Relaxed structures: I-42m Cu2ZnSiTe4(001) on P4/nmm LaOF(001)

1 cell of Cu2ZnSiTe4(001) on 2 of LaOF(001), with [100] along [110]; the film is strained by −3.6% and −3.6% in the plane and +4.3% along its normal. The learned potential PET-MAD placed the film on the substrate, for up to three pairs of terminations. DFT then relaxed up to 6 Å on each side of the interface, with the rest of the substrate held and the rest of the film rigid, and the same atoms of each slab alone.

The interface (8 Cu, 16 F, 16 La, 16 O, 4 Si, 16 Te and 4 Zn atoms), relaxed in r2SCAN+rVV10:
80
Lattice="4.0587 4.0587 0 -4.0587 4.0587 0 0 0 60.48" pbc="T T F"
F -4.033 4.056 7.101
F 0.025 4.056 7.101
La -0.001 2.022 8.457
La -0.001 6.081 8.457
O 2.029 2.029 9.611
O 2.029 6.087 9.611
O -0.001 0.001 9.852
O -0.001 4.059 9.852
La -2.035 4.058 10.991
La 2.024 4.058 10.991
F 0 0 12.652
F -2.029 2.029 12.652
F 2.029 2.029 12.652
F 0 4.059 12.652
La 0 2.029 14.296
La 0 6.088 14.296
O 0 0 15.55
O -2.029 2.029 15.55
O 2.029 2.029 15.55
O 0 4.059 15.55
La -2.029 4.059 16.805
La 2.029 4.059 16.805
F 0 0 18.449
F -2.029 2.029 18.449
F 2.029 2.029 18.449
F 0 4.059 18.449
La 0 2.029 20.093
La 0 6.088 20.093
O 0 0 21.347
O -2.029 2.029 21.347
O 2.029 2.029 21.347
O 0 4.059 21.347
La -2.029 4.059 22.602
La 2.029 4.059 22.602
F 0 0 24.246
F -2.029 2.029 24.246
F 2.029 2.029 24.246
F 0 4.059 24.246
La -0.007 2.031 25.904
La 0.005 6.088 25.884
O -2.014 6.087 27.037
O 2.019 6.091 27.076
O 0 4.061 27.249
O 4.051 4.058 27.247
La 2.019 4.041 28.421
La -2.042 4.077 28.402
F 1.573 2.038 29.709
F -1.866 2.033 29.854
Te -3.939 3.97 31.478
Te -0.178 4.12 31.484
Cu 2.034 5.226 31.896
Si -0.062 6.085 33.035
Zn 0.057 2.051 33.051
Te 1.934 6.088 34.64
Te 2.046 2.049 34.68
Cu -2.052 4.073 36.145
Cu 2.002 4.071 36.146
Te -0.024 0.074 37.647
Te -0.026 4.026 37.651
Si -0.026 2.049 39.234
Zn -0.029 6.11 39.235
Te -2.004 2.042 40.817
Te 1.949 2.045 40.819
Cu -2.056 4.071 42.324
Cu 2.007 4.073 42.323
Te -0.024 4.133 43.825
Te -0.026 8.085 43.829
Zn -0.029 2.051 45.413
Si -0.026 6.107 45.412
Te -2.004 6.101 46.995
Te 1.949 6.103 46.997
Cu -2.052 4.073 48.501
Cu 2.002 4.071 48.502
Te -0.005 0.048 50.005
Te -0.043 4.048 50.008
Si -0.029 2.047 51.565
Zn -0.029 6.108 51.669
Te 1.884 2.362 53.197
Te 2.116 5.783 53.198
Cu -2.057 4.072 53.422

The strained slab of I-42m Cu2ZnSiTe4(001) alone (8 Cu, 4 Si, 16 Te and 4 Zn atoms), relaxed in r2SCAN+rVV10:
32
Lattice="4.0587 4.0587 0 -4.0587 4.0587 0 0 0 35.84" pbc="T T F"
Te -0.273 4.103 6.89
Te 0.016 7.96 6.929
Cu 1.911 4.697 7.95
Zn 0.012 2.019 8.486
Si -0.067 6.027 8.531
Te -2.033 6.075 10.17
Te 1.942 6.078 10.194
Cu -2.064 4.058 11.678
Cu 1.99 4.056 11.678
Te -0.036 0.059 13.179
Te -0.038 4.011 13.184
Si -0.039 2.034 14.766
Zn -0.041 6.095 14.768
Te -2.017 2.027 16.35
Te 1.937 2.03 16.352
Cu -2.069 4.056 17.856
Cu 1.994 4.058 17.856
Te -0.036 4.117 19.358
Te -0.038 8.07 19.362
Zn -0.041 2.036 20.946
Si -0.039 6.092 20.944
Te -2.017 6.086 22.528
Te 1.937 6.088 22.53
Cu -2.064 4.058 24.034
Cu 1.99 4.056 24.034
Te -0.018 0.032 25.538
Te -0.056 4.033 25.541
Si -0.041 2.031 27.098
Zn -0.041 6.093 27.202
Te 1.872 2.347 28.73
Te 2.103 5.768 28.731
Cu -2.069 4.056 28.955
